Relaxed crystal structures

LiSrNiF6 (C2/c), relaxed in r2SCAN:
{"group": "C2/c", "cell": {"a": 4.979, "b": 9.045, "c": 10.408, "beta": 91.62}, "sites": [["Li", "4e", 0, 0.3466, 0.25], ["Sr", "4a", 0, 0, 0], ["Ni", "4e", 0, 0.6704, 0.25], ["F", "8f", 0.1306, 0.488, 0.6456], ["F", "8f", 0.1716, 0.1872, 0.6453], ["F", "8f", 0.2031, 0.1798, 0.1506]]}

LiCaNiF6 (C2/c), relaxed in r2SCAN:
{"group": "C2/c", "cell": {"a": 5.143, "b": 8.518, "c": 9.77, "beta": 88.39}, "sites": [["Li", "4e", 0, 0.3212, 0.25], ["Ca", "4a", 0, 0, 0], ["Ni", "4e", 0, 0.6633, 0.25], ["F", "8f", 0.1375, 0.4911, 0.6428], ["F", "8f", 0.16, 0.1884, 0.6438], ["F", "8f", 0.186, 0.1729, 0.1376]]}

LiNiF4 (P21/c), relaxed in r2SCAN:
{"group": "P2_1/c", "cell": {"a": 5.331, "b": 4.526, "c": 5.439, "beta": 112.96}, "sites": [["Ni", "2a", 0, 0, 0], ["Li", "2d", 0.5, 0, 0.5], ["F", "4e", -0.1418, 0.2791, 0.1527], ["F", "4e", 0.3256, 0.1777, 0.1382]]}

Li2Ni3F12 (R-3), relaxed in r2SCAN:
{"group": "R-3", "cell": {"a": 4.749, "c": 25.833}, "sites": [["Ni", "3a", 0, 0, 0], ["Ni", "6c", 0, 0, 0.4167], ["Li", "6c", 0, 0, 0.1661], ["F", "18f", 0.3205, 0.3532, 0.0429], ["F", "18f", 0.341, 0.9796, 0.1227]]}

LiNiFeF6 (P42nm), relaxed in r2SCAN:
{"group": "P4_2nm", "cell": {"a": 4.633, "c": 9.048}, "sites": [["Li", "2a", 0, 0, 0], ["Ni", "2a", 0, 0, 0.3301], ["Fe", "2a", 0, 0, 0.6664], ["F", "4c", 0.3062, 0.3062, 0.0026], ["F", "4c", 0.3024, 0.3024, 0.3254], ["F", "4c", 0.2962, 0.2962, 0.6674]]}

Li2Ni3F12 (Cmm2), relaxed in r2SCAN:
{"group": "Cmm2", "cell": {"a": 6.417, "b": 6.416, "c": 8.603}, "sites": [["Ni", "2a", 0, 0, 0], ["Ni", "2a", 0, 0, 0.334], ["Li", "2a", 0, 0, 0.6762], ["Ni", "2b", 0, 0.5, 0.4967], ["Li", "2b", 0, 0.5, 0.8621], ["F", "4d", 0.2737, 0, 1.0021], ["F", "4e", 0, 0.1871, 0.1558], ["F", "4d", 0.3053, 0, 0.3453], ["F", "4e", 0, 0.2153, 0.4971], ["F", "4d", 0.3112, 0, 0.6475], ["F", "4e", 0, 0.1885, 0.8483]]}

Li2Ni3F12 (P2), relaxed in r2SCAN:
{"group": "P2", "cell": {"a": 4.534, "b": 8.269, "c": 4.806, "beta": 90.31}, "sites": [["Ni", "1a", 0, 0, 0], ["Ni", "1d", 0.5, 0.5018, 0.5], ["Ni", "1c", 0.5, 0.2989, 0], ["Li", "1a", 0, 0.658, 0], ["Li", "1d", 0.5, 0.8681, 0.5], ["F", "2e", 0.2467, 0.0048, 0.285], ["F", "2e", 0.2166, 0.1548, 0.8338], ["F", "2e", 0.2078, 0.8438, 0.8386], ["F", "2e", 0.2759, 0.4908, 0.8062], ["F", "2e", 0.2818, 0.3466, 0.3392], ["F", "2e", 0.2828, 0.6553, 0.3455]]}

LiNiF4 (P21/c), relaxed in r2SCAN+U:
{"group": "P2_1/c", "cell": {"a": 5.328, "b": 4.53, "c": 5.463, "beta": 112.95}, "sites": [["Ni", "2a", 0, 0, 0], ["Li", "2d", 0.5, 0, 0.5], ["F", "4e", -0.1432, 0.2799, 0.1498], ["F", "4e", 0.3254, 0.1778, 0.1387]]}

LiNiPO4 (Cmcm), relaxed in r2SCAN:
{"group": "Cmcm", "cell": {"a": 5.367, "b": 8.128, "c": 6.1}, "sites": [["Ni", "4a", 0, 0, 0], ["P", "4c", 0, 0.3506, 0.25], ["Li", "4c", 0, 0.6709, 0.25], ["O", "8f", 0, 0.2458, 0.0439], ["O", "8g", 0.2313, 0.4691, 0.25]]}
